Relaxed structures from a DFT study of S substituting for Al at the Σ7 (321)[-111] symmetric tilt grain boundary in CsCl-type NiAl

They can include metastable forms and reference structures, such as a clean host or a free molecule. Learned potentials proposed many of the starting structures, and made any amorphous part.

A periodic cell (Al101Ni102S), relaxed in r2SCAN with the first 30 atoms held:
204
Lattice="8.267 -6.1864 0 6.6136 6.1864 0 0 0 26.4882" pbc="T T T"
Ni 4.889 -1.065 0.619
Ni 9.85 -1.065 0.619
Al 2.415 -1.02 0.623
Al 7.375 -1.02 0.623
Al 12.336 -1.02 0.623
Ni 6.543 5.121 0.619
Al 7.396 -4.945 1.087
Al 4.09 1.241 1.087
Al 9.05 1.241 1.087
Ni 1.607 1.285 1.193
Ni 6.567 1.285 1.193
Ni 11.527 1.285 1.193
Al 2.444 1.019 24.663
Al 7.404 1.019 24.663
Al 12.364 1.019 24.663
Ni 3.351 -1.249 24.97
Al 5.839 -1.201 24.968
Ni 8.311 -1.249 24.97
Al 10.8 -1.201 24.968
Ni 13.272 -1.249 24.97
Al 7.493 4.985 24.968
Ni 8.145 -5.233 25.117
Ni 4.839 0.953 25.117
Ni 9.799 0.953 25.117
Ni 6.596 -3.211 26.038
Al 9.125 -3.242 26.006
Al 5.818 2.944 26.006
Al 10.779 2.944 26.006
Ni 3.29 2.975 26.038
Ni 8.25 2.975 26.038
Ni 6.434 -2.785 2.074
Ni 11.394 -2.784 2.069
Al 3.999 -2.748 2.136
Al 8.959 -2.75 2.14
Al 5.65 3.438 2.135
Ni 8.086 3.404 2.065
Al 0.77 -0.505 2.797
Ni 3.265 -0.473 2.771
Al 5.731 -0.509 2.796
Ni 8.225 -0.478 2.775
Al 10.692 -0.511 2.799
Ni 13.187 -0.48 2.784
Ni 8.15 -4.521 3.536
Ni 4.842 1.667 3.525
Al 7.333 1.665 3.549
Ni 9.8 1.664 3.521
Al 2.375 1.665 3.557
Al 12.297 1.662 3.559
Al 7.351 -2.3 4.324
Al 12.311 -2.301 4.324
Al 9.002 3.891 4.31
Ni 4.883 -2.305 4.358
Ni 9.851 -2.31 4.362
Ni 6.541 3.886 4.351
Ni 1.584 -0.093 5.075
Al 4.057 -0.092 5.08
Ni 6.544 -0.093 5.071
Al 9.018 -0.098 5.082
Ni 11.506 -0.105 5.081
Al 13.983 -0.093 5.106
Ni 8.186 2.114 5.842
Al 10.663 2.096 5.84
Ni 6.538 -4.078 5.869
Al 9.012 -4.086 5.867
Ni 3.23 2.108 5.865
Al 5.705 2.111 5.851
Ni 3.253 -1.885 6.594
Al 5.73 -1.861 6.625
Ni 8.208 -1.872 6.616
Ni 4.899 4.306 6.621
Al 7.375 4.327 6.622
Al 10.686 -1.873 6.652
Al 7.346 0.347 7.349
Ni 8.172 -5.851 7.432
Al 2.39 0.338 7.365
Ni 4.859 0.343 7.359
Ni 9.81 0.33 7.366
Al 12.308 0.325 7.359
Ni 4.885 -3.625 8.14
Al 9.014 2.538 8.137
Al 7.375 -3.637 8.159
Ni 9.84 -3.634 8.191
Al 4.052 2.542 8.159
Ni 6.54 2.599 8.177
Al 4.097 -1.428 8.909
Ni 6.583 -1.424 8.919
Al 9.061 -1.419 8.95
Ni 8.253 4.735 8.878
Ni 11.57 -1.448 8.974
Al 5.755 4.782 8.982
Ni 8.11 0.742 9.622
Al 10.633 0.749 9.593
Al 5.677 0.762 9.585
Ni 13.074 0.762 9.613
Al 9.011 -5.469 9.717
Ni 3.166 0.699 9.66
Al 5.765 -3.157 10.421
Ni 8.253 -3.146 10.437
Ni 4.924 3.031 10.437
Ni 9.894 3.026 10.404
Al 10.714 -3.191 10.455
Al 7.394 3.091 10.481
Ni 4.969 -1 11.247
Al 2.438 -1.05 11.304
Ni 9.97 -0.993 11.319
Al 7.413 -1.015 11.383
Al 12.434 -1 11.429
Al 7.382 -4.964 11.749
Ni 6.528 1.214 11.733
Al 9.032 1.196 11.746
Ni 11.481 1.24 11.732
Al 4.103 1.19 11.766
Ni 1.644 1.225 11.935
Ni 6.706 5.237 11.891
Al 4.116 -2.833 12.722
Al 9.032 -2.805 12.732
Ni 11.551 -2.845 12.725
Ni 6.597 -2.919 12.767
Al 5.744 3.23 12.761
Ni 8.304 3.252 12.792
Ni 8.269 -5.081 13.886
S 2.73 0.977 13.922
Ni 5.019 1.063 13.928
Al 7.478 1.076 13.885
Al 12.43 1.076 13.866
Ni 9.956 1.164 13.887
Al 5.814 -1.223 14.349
Al 10.732 -1.174 14.3
Al 7.408 4.931 14.314
Ni 13.209 -1.268 14.373
Ni 3.327 -1.209 14.508
Ni 8.265 -1.23 14.483
Ni 3.39 2.716 15.231
Ni 6.738 -3.373 15.323
Ni 8.4 2.84 15.339
Al 9.149 -3.376 15.365
Al 5.874 2.785 15.398
Al 10.841 2.815 15.375
Ni 1.701 0.519 15.894
Ni 6.636 0.513 16.044
Al 9.123 0.549 16.047
Ni 11.582 0.514 16.008
Al 14.081 0.529 16.034
Al 4.217 0.523 16.143
Al 12.46 -1.665 16.744
Ni 5.054 -1.65 16.801
Al 2.557 -1.627 16.833
Al 7.51 -1.635 16.823
Ni 10.002 -1.64 16.761
Ni 6.707 4.557 16.753
Al 2.541 2.321 17.548
Al 5.853 -3.875 17.567
Ni 8.317 -3.848 17.606
Ni 5.006 2.327 17.622
Al 7.505 2.332 17.578
Ni 9.976 2.333 17.612
Al 0.893 0.119 18.299
Ni 8.33 0.122 18.324
Al 10.811 0.106 18.326
Ni 13.288 0.094 18.292
Ni 3.365 0.119 18.358
Al 5.858 0.111 18.366
Al 4.205 -2.088 19.12
Ni 6.68 -2.106 19.118
Al 9.167 -2.084 19.102
Ni 11.647 -2.102 19.081
Al 5.861 4.102 19.096
Ni 8.336 4.101 19.115
Ni 9.962 -4.298 19.835
Al 7.491 -4.323 19.871
Al 4.188 1.881 19.89
Ni 6.664 1.897 19.872
Al 9.146 1.878 19.886
Ni 11.614 1.887 19.855
Al 2.572 -0.33 20.606
Al 7.54 -0.335 20.598
Ni 10.033 -0.324 20.64
Al 12.497 -0.339 20.582
Ni 6.722 5.861 20.639
Ni 5.071 -0.324 20.659
Ni 8.342 -2.587 21.428
Al 5.859 -2.547 21.398
Al 10.82 -2.545 21.382
Ni 5.038 3.607 21.442
Al 7.514 3.647 21.4
Ni 9.994 3.606 21.445
Ni 6.606 -4.751 22.148
Al 9.129 -4.778 22.203
Ni 3.3 1.443 22.157
Al 5.821 1.408 22.22
Ni 8.259 1.439 22.161
Al 10.78 1.404 22.214
Ni 6.792 -0.773 22.845
Ni 11.753 -0.773 22.84
Ni 1.831 -0.766 22.851
Al 4.254 -0.712 22.886
Al 9.215 -0.72 22.877
Al 5.909 5.476 22.88
Al 7.478 -3.126 23.727
Ni 4.993 -3.026 23.658
Ni 9.954 -3.023 23.653
Al 4.169 3.064 23.731
Al 9.13 3.063 23.733
Ni 6.645 3.164 23.66

A periodic cell (Al101Ni102S), relaxed in r2SCAN with the first 30 atoms held:
204
Lattice="8.267 -6.1864 0 6.6136 6.1864 0 0 0 26.4882" pbc="T T T"
Ni 4.889 -1.065 0.619
Ni 9.85 -1.065 0.619
Al 2.415 -1.02 0.623
Al 7.375 -1.02 0.623
Al 12.336 -1.02 0.623
Ni 6.543 5.121 0.619
Al 7.396 -4.945 1.087
Al 4.09 1.241 1.087
Al 9.05 1.241 1.087
Ni 1.607 1.285 1.193
Ni 6.567 1.285 1.193
Ni 11.527 1.285 1.193
Al 2.444 1.019 24.663
Al 7.404 1.019 24.663
Al 12.364 1.019 24.663
Ni 3.351 -1.249 24.97
Al 5.839 -1.201 24.968
Ni 8.311 -1.249 24.97
Al 10.8 -1.201 24.968
Ni 13.272 -1.249 24.97
Al 7.493 4.985 24.968
Ni 8.145 -5.233 25.117
Ni 4.839 0.953 25.117
Ni 9.799 0.953 25.117
Ni 6.596 -3.211 26.038
Al 9.125 -3.242 26.006
Al 5.818 2.944 26.006
Al 10.779 2.944 26.006
Ni 3.29 2.975 26.038
Ni 8.25 2.975 26.038
Ni 6.43 -2.782 2.065
Ni 11.394 -2.781 2.072
Al 3.993 -2.745 2.136
Al 8.957 -2.745 2.136
Al 5.65 3.444 2.143
Ni 8.086 3.41 2.074
Al 0.77 -0.501 2.804
Ni 3.264 -0.471 2.778
Al 5.728 -0.501 2.792
Ni 8.223 -0.467 2.775
Al 10.688 -0.501 2.798
Ni 13.185 -0.469 2.775
Ni 8.146 -4.514 3.529
Ni 4.837 1.671 3.528
Ni 9.796 1.679 3.532
Al 2.371 1.673 3.564
Al 7.331 1.677 3.556
Al 12.289 1.672 3.551
Ni 4.884 -2.293 4.35
Al 7.344 -2.287 4.31
Al 12.303 -2.289 4.326
Al 9 3.906 4.326
Ni 9.835 -2.292 4.359
Ni 6.535 3.896 4.37
Ni 1.577 -0.078 5.097
Al 4.049 -0.079 5.094
Ni 6.534 -0.083 5.063
Al 9.013 -0.074 5.086
Ni 11.493 -0.075 5.077
Al 13.971 -0.082 5.089
Ni 6.526 -4.057 5.845
Al 5.693 2.115 5.849
Al 9.007 -4.069 5.862
Ni 3.218 2.119 5.881
Ni 8.184 2.141 5.862
Al 10.657 2.13 5.862
Al 5.713 -1.852 6.625
Ni 8.197 -1.864 6.595
Ni 3.242 -1.84 6.625
Al 10.679 -1.844 6.622
Ni 4.908 4.32 6.62
Al 7.383 4.353 6.663
Al 7.344 0.355 7.326
Al 12.297 0.363 7.349
Ni 8.147 -5.831 7.377
Ni 4.848 0.34 7.392
Al 2.386 0.369 7.413
Ni 9.806 0.363 7.386
Al 7.351 -3.622 8.138
Ni 6.527 2.581 8.143
Al 9.012 2.586 8.146
Ni 4.878 -3.581 8.196
Ni 9.846 -3.565 8.189
Al 4.053 2.558 8.163
Ni 6.6 -1.421 8.891
Al 9.032 -1.38 8.941
Ni 11.559 -1.428 8.877
Al 4.086 -1.385 8.968
Al 5.748 4.777 8.964
Ni 8.275 4.798 9.016
Al 8.961 -5.399 9.588
Al 5.714 0.744 9.579
Al 10.626 0.729 9.627
Ni 8.101 0.787 9.582
Ni 13.054 0.761 9.61
Ni 3.162 0.799 9.772
Ni 8.179 -3.132 10.408
Ni 9.873 3.022 10.418
Al 7.412 3.059 10.431
Al 5.718 -3.032 10.493
Al 10.621 -3.006 10.473
Ni 4.911 3.02 10.48
Ni 6.663 5.22 11.341
Al 7.448 -1.006 11.404
Al 12.37 -1.004 11.357
Al 2.484 -1.045 11.532
Al 7.358 -4.971 11.74
Ni 1.506 1.22 11.719
S 4.288 1.237 11.673
Al 9.037 1.193 11.726
Ni 6.55 1.283 11.743
Ni 11.517 1.257 11.729
Ni 10.019 -0.958 11.943
Ni 5.032 -0.846 12.031
Ni 3.366 3.116 12.709
Al 4.086 -2.95 12.76
Al 9.043 -2.963 12.763
Ni 6.595 -2.934 12.791
Ni 8.244 3.203 12.793
Al 5.816 3.426 12.767
Al 2.51 1.011 13.84
Ni 4.997 1.114 13.805
Ni 8.313 -5.117 13.886
Al 7.504 1.012 13.868
Ni 9.987 1.031 13.87
Al 12.448 1.024 13.879
Al 10.804 -1.284 14.313
Ni 3.312 -1.285 14.376
Ni 8.313 -1.29 14.429
Al 5.811 -1.241 14.381
Al 7.471 4.957 14.356
Ni 13.274 -1.264 14.534
Ni 6.774 -3.397 15.331
Ni 3.456 2.77 15.301
Ni 8.434 2.772 15.31
Al 9.208 -3.438 15.392
Al 5.903 2.747 15.365
Al 10.866 2.737 15.38
Ni 1.692 0.481 16.02
Al 4.181 0.5 16.01
Ni 6.643 0.48 16.007
Al 9.142 0.5 16.044
Ni 11.605 0.455 16.028
Al 14.103 0.515 16.063
Al 2.575 -1.672 16.785
Ni 5.062 -1.673 16.775
Al 7.535 -1.662 16.804
Ni 10.03 -1.672 16.774
Al 12.491 -1.688 16.823
Ni 6.718 4.512 16.783
Al 5.866 -3.896 17.569
Ni 8.332 -3.881 17.615
Al 2.566 2.288 17.563
Ni 5.032 2.284 17.602
Al 7.523 2.288 17.559
Ni 9.989 2.297 17.605
Al 0.9 0.085 18.335
Ni 3.381 0.08 18.299
Al 5.862 0.079 18.331
Ni 8.345 0.084 18.326
Al 10.819 0.081 18.342
Ni 13.292 0.082 18.324
Al 4.213 -2.112 19.105
Ni 6.693 -2.125 19.109
Al 9.176 -2.111 19.108
Ni 11.649 -2.129 19.112
Al 5.866 4.069 19.108
Ni 8.34 4.064 19.094
Al 7.499 -4.336 19.886
Ni 9.97 -4.316 19.852
Al 4.192 1.845 19.878
Ni 6.662 1.866 19.853
Al 9.152 1.854 19.88
Ni 11.624 1.868 19.858
Al 2.584 -0.354 20.585
Al 7.543 -0.353 20.594
Al 12.503 -0.355 20.596
Ni 5.078 -0.346 20.643
Ni 10.035 -0.342 20.646
Ni 6.731 5.843 20.643
Al 5.864 -2.562 21.395
Ni 8.344 -2.597 21.439
Al 10.823 -2.563 21.395
Ni 5.038 3.585 21.435
Al 7.518 3.626 21.389
Ni 10 3.589 21.435
Ni 6.61 -4.762 22.161
Al 9.131 -4.794 22.213
Ni 3.303 1.424 22.156
Al 5.824 1.393 22.213
Ni 8.263 1.428 22.154
Al 10.784 1.394 22.216
Ni 1.835 -0.784 22.841
Ni 6.795 -0.782 22.845
Ni 11.755 -0.784 22.844
Al 4.256 -0.729 22.877
Al 9.216 -0.727 22.879
Al 5.91 5.455 22.876
Al 7.479 -3.129 23.731
Ni 4.994 -3.031 23.66
Ni 9.954 -3.03 23.658
Al 4.172 3.057 23.729
Al 9.132 3.058 23.729
Ni 6.648 3.157 23.657

A periodic cell (Al101Ni102S), relaxed in r2SCAN with the first 30 atoms held:
204
Lattice="8.267 -6.1864 0 6.6136 6.1864 0 0 0 26.4882" pbc="T T T"
Ni 4.889 -1.065 0.619
Ni 9.85 -1.065 0.619
Al 2.415 -1.02 0.623
Al 7.375 -1.02 0.623
Al 12.336 -1.02 0.623
Ni 6.543 5.121 0.619
Al 7.396 -4.945 1.087
Al 4.09 1.241 1.087
Al 9.05 1.241 1.087
Ni 1.607 1.285 1.193
Ni 6.567 1.285 1.193
Ni 11.527 1.285 1.193
Al 2.444 1.019 24.663
Al 7.404 1.019 24.663
Al 12.364 1.019 24.663
Ni 3.351 -1.249 24.97
Al 5.839 -1.201 24.968
Ni 8.311 -1.249 24.97
Al 10.8 -1.201 24.968
Ni 13.272 -1.249 24.97
Al 7.493 4.985 24.968
Ni 8.145 -5.233 25.117
Ni 4.839 0.953 25.117
Ni 9.799 0.953 25.117
Ni 6.596 -3.211 26.038
Al 9.125 -3.242 26.006
Al 5.818 2.944 26.006
Al 10.779 2.944 26.006
Ni 3.29 2.975 26.038
Ni 8.25 2.975 26.038
Ni 6.427 -2.784 2.062
Ni 11.391 -2.784 2.071
Al 3.992 -2.747 2.128
Al 8.956 -2.747 2.133
Al 5.646 3.438 2.134
Ni 8.082 3.401 2.061
Al 0.767 -0.508 2.793
Ni 3.263 -0.474 2.775
Al 5.727 -0.503 2.791
Ni 8.224 -0.47 2.765
Al 10.688 -0.509 2.792
Ni 13.184 -0.478 2.774
Ni 8.14 -4.52 3.515
Ni 4.838 1.669 3.527
Al 7.328 1.669 3.547
Ni 9.797 1.668 3.515
Al 12.288 1.666 3.543
Al 2.369 1.665 3.552
Ni 4.873 -2.297 4.342
Al 7.34 -2.292 4.301
Al 12.305 -2.296 4.318
Ni 6.537 3.88 4.349
Al 8.995 3.89 4.307
Ni 9.837 -2.302 4.356
Ni 1.574 -0.099 5.067
Al 4.052 -0.087 5.088
Ni 6.534 -0.083 5.061
Al 9.009 -0.088 5.068
Ni 11.496 -0.089 5.06
Al 13.971 -0.096 5.083
Ni 6.522 -4.073 5.834
Al 8.998 -4.089 5.828
Ni 8.177 2.117 5.842
Al 10.655 2.109 5.834
Ni 3.219 2.115 5.855
Al 5.695 2.112 5.86
Ni 3.241 -1.884 6.595
Al 5.713 -1.854 6.598
Ni 8.206 -1.875 6.579
Al 10.68 -1.856 6.631
Ni 4.884 4.319 6.612
Al 7.365 4.319 6.628
Al 2.377 0.331 7.341
Al 12.288 0.345 7.337
Al 7.333 0.353 7.338
Ni 9.793 0.354 7.343
Ni 8.153 -5.855 7.38
Ni 4.846 0.338 7.399
Al 7.357 -3.632 8.108
Ni 9.819 -3.642 8.119
Al 4.047 2.551 8.138
Al 9.002 2.552 8.137
Ni 4.877 -3.586 8.153
Ni 6.532 2.583 8.199
Ni 6.592 -1.443 8.844
Al 4.081 -1.411 8.946
Al 9.046 -1.421 8.892
Ni 8.258 4.744 8.907
Al 5.738 4.785 8.939
Ni 11.551 -1.42 8.958
Al 8.966 -5.475 9.632
Ni 3.13 0.742 9.605
Al 5.659 0.709 9.646
Ni 8.095 0.747 9.61
Al 10.623 0.781 9.562
Ni 13.063 0.824 9.573
Ni 8.202 -3.171 10.381
Al 10.703 -3.191 10.38
Ni 4.927 3.007 10.4
Ni 9.861 3.027 10.418
Al 5.71 -3.059 10.462
Al 7.383 3.13 10.501
Ni 10.01 -0.998 11.182
Al 7.37 -1.029 11.274
Al 12.5 -1.016 11.304
Al 2.51 -1.015 11.429
Al 7.363 -4.999 11.732
Al 9.033 1.182 11.734
Ni 11.509 1.236 11.71
Ni 1.585 1.25 11.744
Al 4.07 1.238 11.752
Ni 6.578 1.236 11.752
Ni 5.041 -0.931 11.968
Ni 6.74 5.238 11.954
Al 8.949 -2.949 12.699
Al 4.08 -2.952 12.769
Ni 6.589 -2.96 12.77
Ni 11.507 -2.875 12.771
Al 5.702 3.238 12.779
Ni 8.266 3.203 12.815
S 10.233 -1.084 13.379
Ni 8.344 -5.085 13.881
Al 2.548 1.048 13.876
Ni 5.043 1.035 13.89
Al 7.493 1.049 13.905
Al 12.471 1.043 13.904
Ni 10.002 1.098 13.917
Ni 3.369 -1.26 14.443
Al 5.866 -1.247 14.364
Al 7.479 4.953 14.363
Ni 13.287 -1.273 14.456
Ni 8.354 -1.278 14.581
Ni 6.822 -3.394 15.344
Ni 3.504 2.766 15.323
Ni 8.467 2.794 15.347
Al 9.27 -3.415 15.409
Al 5.93 2.753 15.401
Al 10.907 2.784 15.408
Ni 1.715 0.489 16.031
Al 4.212 0.523 16.063
Ni 6.685 0.472 16.051
Al 9.19 0.52 16.117
Al 14.125 0.504 16.055
Ni 11.655 0.565 16.107
Al 2.604 -1.651 16.814
Ni 5.095 -1.649 16.807
Al 12.495 -1.644 16.788
Ni 6.751 4.518 16.802
Al 7.56 -1.666 16.861
Ni 10.039 -1.666 16.874
Al 5.905 -3.869 17.598
Ni 8.369 -3.888 17.63
Al 2.599 2.308 17.577
Ni 5.061 2.317 17.635
Al 7.55 2.301 17.587
Ni 10.023 2.322 17.634
Al 0.924 0.09 18.347
Ni 3.399 0.103 18.331
Ni 13.328 0.1 18.339
Al 5.88 0.1 18.362
Ni 8.356 0.094 18.363
Al 10.846 0.099 18.372
Al 4.233 -2.091 19.129
Ni 6.705 -2.11 19.143
Al 9.191 -2.104 19.14
Ni 11.669 -2.113 19.12
Al 5.884 4.09 19.116
Ni 8.367 4.071 19.116
Al 7.515 -4.323 19.902
Ni 9.986 -4.312 19.866
Al 4.208 1.862 19.896
Ni 6.679 1.883 19.874
Al 9.168 1.866 19.903
Ni 11.638 1.889 19.876
Al 2.595 -0.344 20.603
Al 7.555 -0.34 20.619
Al 12.516 -0.342 20.607
Ni 6.739 5.858 20.649
Ni 5.089 -0.329 20.664
Ni 10.051 -0.329 20.666
Al 10.833 -2.552 21.405
Al 5.872 -2.549 21.416
Ni 5.043 3.6 21.439
Al 7.525 3.639 21.402
Ni 8.355 -2.59 21.455
Ni 10.006 3.601 21.45
Ni 6.615 -4.753 22.172
Al 9.137 -4.786 22.223
Ni 3.31 1.432 22.166
Al 5.829 1.405 22.225
Ni 8.268 1.439 22.17
Al 10.789 1.403 22.228
Ni 1.839 -0.773 22.849
Ni 6.801 -0.769 22.858
Ni 11.76 -0.774 22.851
Al 4.261 -0.718 22.887
Al 9.223 -0.716 22.889
Al 5.915 5.465 22.882
Al 7.482 -3.125 23.737
Ni 4.996 -3.028 23.668
Ni 9.957 -3.026 23.663
Al 4.175 3.064 23.733
Al 9.133 3.063 23.736
Ni 6.65 3.163 23.662

A periodic cell (Al101Ni102S), relaxed in r2SCAN with the first 30 atoms held:
204
Lattice="8.267 -6.1864 0 6.6136 6.1864 0 0 0 26.4882" pbc="T T T"
Ni 4.889 -1.065 0.619
Ni 9.85 -1.065 0.619
Al 2.415 -1.02 0.623
Al 7.375 -1.02 0.623
Al 12.336 -1.02 0.623
Ni 6.543 5.121 0.619
Al 7.396 -4.945 1.087
Al 4.09 1.241 1.087
Al 9.05 1.241 1.087
Ni 1.607 1.285 1.193
Ni 6.567 1.285 1.193
Ni 11.527 1.285 1.193
Al 2.444 1.019 24.663
Al 7.404 1.019 24.663
Al 12.364 1.019 24.663
Ni 3.351 -1.249 24.97
Al 5.839 -1.201 24.968
Ni 8.311 -1.249 24.97
Al 10.8 -1.201 24.968
Ni 13.272 -1.249 24.97
Al 7.493 4.985 24.968
Ni 8.145 -5.233 25.117
Ni 4.839 0.953 25.117
Ni 9.799 0.953 25.117
Ni 6.596 -3.211 26.038
Al 9.125 -3.242 26.006
Al 5.818 2.944 26.006
Al 10.779 2.944 26.006
Ni 3.29 2.975 26.038
Ni 8.25 2.975 26.038
Ni 6.433 -2.785 2.07
Ni 11.391 -2.782 2.067
Al 3.997 -2.748 2.141
Al 8.955 -2.747 2.136
Al 5.651 3.44 2.138
Ni 8.087 3.404 2.074
Al 0.768 -0.505 2.798
Ni 3.264 -0.476 2.776
Al 5.728 -0.508 2.798
Ni 8.223 -0.476 2.781
Al 10.689 -0.503 2.799
Ni 13.184 -0.471 2.776
Ni 8.147 -4.517 3.53
Ni 4.836 1.668 3.524
Ni 9.798 1.67 3.533
Al 2.37 1.667 3.554
Al 7.331 1.667 3.559
Al 12.291 1.668 3.56
Al 7.347 -2.296 4.323
Al 12.305 -2.293 4.317
Al 9 3.893 4.326
Ni 4.885 -2.304 4.365
Ni 9.843 -2.301 4.354
Ni 6.533 3.889 4.364
Ni 1.576 -0.087 5.076
Al 4.051 -0.091 5.087
Ni 6.538 -0.098 5.075
Al 9.014 -0.088 5.098
Ni 11.496 -0.089 5.079
Al 13.971 -0.084 5.09
Al 5.694 2.104 5.847
Ni 6.527 -4.063 5.868
Al 9.003 -4.073 5.859
Ni 3.219 2.119 5.854
Ni 8.181 2.119 5.865
Al 10.655 2.108 5.866
Ni 3.242 -1.863 6.62
Ni 8.2 -1.874 6.618
Al 10.676 -1.858 6.629
Ni 4.903 4.31 6.607
Al 7.376 4.337 6.638
Al 5.718 -1.857 6.653
Ni 8.146 -5.833 7.385
Ni 4.831 0.341 7.38
Al 7.329 0.338 7.351
Ni 9.802 0.333 7.412
Al 12.297 0.349 7.361
Al 2.369 0.353 7.358
Ni 6.523 2.579 8.149
Ni 4.872 -3.603 8.185
Al 7.352 -3.631 8.167
Ni 9.833 -3.584 8.188
Al 4.044 2.552 8.15
Al 9.013 2.556 8.153
Ni 11.558 -1.439 8.89
Al 5.751 4.778 8.945
Ni 8.25 4.761 8.938
Al 4.096 -1.399 8.975
Ni 6.598 -1.427 8.968
Al 9.046 -1.403 8.981
Al 8.965 -5.426 9.618
Al 10.627 0.721 9.65
Ni 13.06 0.721 9.645
Ni 3.123 0.767 9.623
Al 5.654 0.758 9.604
Ni 8.083 0.763 9.598
Ni 8.236 -3.15 10.45
Al 7.41 3.039 10.427
Ni 9.901 3.036 10.43
Ni 4.917 3.063 10.424
Al 5.763 -3.142 10.457
Al 10.693 -3.066 10.497
Al 2.479 -1.01 11.394
Al 12.365 -1.013 11.406
Ni 6.655 5.181 11.358
Ni 5.035 -0.987 11.461
Al 7.48 -1.016 11.461
Al 4.082 1.217 11.727
Ni 6.533 1.236 11.724
Al 9.032 1.204 11.735
Al 7.39 -4.999 11.777
Ni 1.577 1.24 11.752
Ni 11.51 1.247 11.765
Ni 9.98 -0.978 11.926
Al 4.097 -2.873 12.747
Al 5.767 3.317 12.728
Al 9.046 -2.97 12.848
Ni 11.593 -2.96 12.803
Ni 6.606 -2.933 12.776
Ni 8.268 3.26 12.75
Ni 8.327 -5.12 13.923
Al 2.56 0.994 13.852
Ni 5.008 1.129 13.876
Al 7.472 1.133 13.862
Ni 9.979 1.135 13.878
Al 12.463 1.091 13.905
Al 5.798 -1.187 14.291
Al 10.796 -1.154 14.268
Ni 8.26 -1.112 14.292
Al 7.453 4.961 14.297
Ni 3.327 -1.275 14.49
Ni 13.243 -1.249 14.471
Ni 6.918 -3.328 15.281
Ni 3.434 2.822 15.331
Ni 8.436 2.825 15.311
Al 5.874 2.811 15.374
Al 10.91 2.786 15.371
S 9.294 -3.584 15.507
Ni 1.648 0.476 16.02
Al 4.165 0.532 16.048
Al 9.116 0.527 16.026
Ni 11.557 0.467 16.029
Ni 6.613 0.552 16.003
Al 14.03 0.472 16.059
Ni 9.98 -1.715 16.685
Al 2.564 -1.652 16.825
Al 12.467 -1.662 16.827
Ni 5.044 -1.634 16.78
Al 7.485 -1.567 16.777
Ni 6.717 4.539 16.789
Al 5.875 -3.87 17.537
Ni 8.346 -3.822 17.5
Al 2.595 2.296 17.628
Ni 5.028 2.324 17.605
Al 7.523 2.319 17.559
Ni 10.002 2.299 17.585
Ni 3.374 0.096 18.338
Al 5.85 0.115 18.336
Ni 8.328 0.112 18.315
Al 10.795 0.071 18.323
Ni 13.267 0.105 18.317
Al 0.883 0.107 18.351
Al 4.213 -2.104 19.103
Ni 6.691 -2.099 19.077
Al 9.17 -2.098 19.095
Ni 11.654 -2.114 19.136
Al 5.866 4.097 19.112
Ni 8.341 4.078 19.111
Al 7.508 -4.309 19.844
Ni 11.632 1.877 19.834
Ni 9.978 -4.305 19.869
Al 4.201 1.863 19.9
Ni 6.666 1.891 19.855
Al 9.157 1.866 19.872
Al 2.578 -0.342 20.601
Ni 5.073 -0.334 20.642
Al 7.539 -0.342 20.587
Ni 10.031 -0.336 20.638
Al 12.5 -0.334 20.594
Ni 6.722 5.869 20.649
Al 5.866 -2.552 21.376
Ni 8.345 -2.589 21.427
Al 10.82 -2.551 21.405
Ni 5.039 3.605 21.44
Al 7.517 3.641 21.395
Ni 10 3.596 21.43
Ni 6.615 -4.746 22.143
Al 9.131 -4.781 22.212
Ni 3.302 1.432 22.168
Al 5.825 1.401 22.214
Ni 8.265 1.434 22.152
Al 10.787 1.403 22.202
Ni 1.836 -0.774 22.85
Ni 6.793 -0.779 22.84
Ni 11.755 -0.771 22.845
Al 4.258 -0.724 22.878
Al 9.215 -0.721 22.877
Al 5.911 5.473 22.882
Ni 4.997 -3.026 23.649
Al 7.478 -3.124 23.726
Ni 9.953 -3.028 23.664
Al 4.173 3.061 23.732
Al 9.134 3.06 23.728
Ni 6.649 3.161 23.656
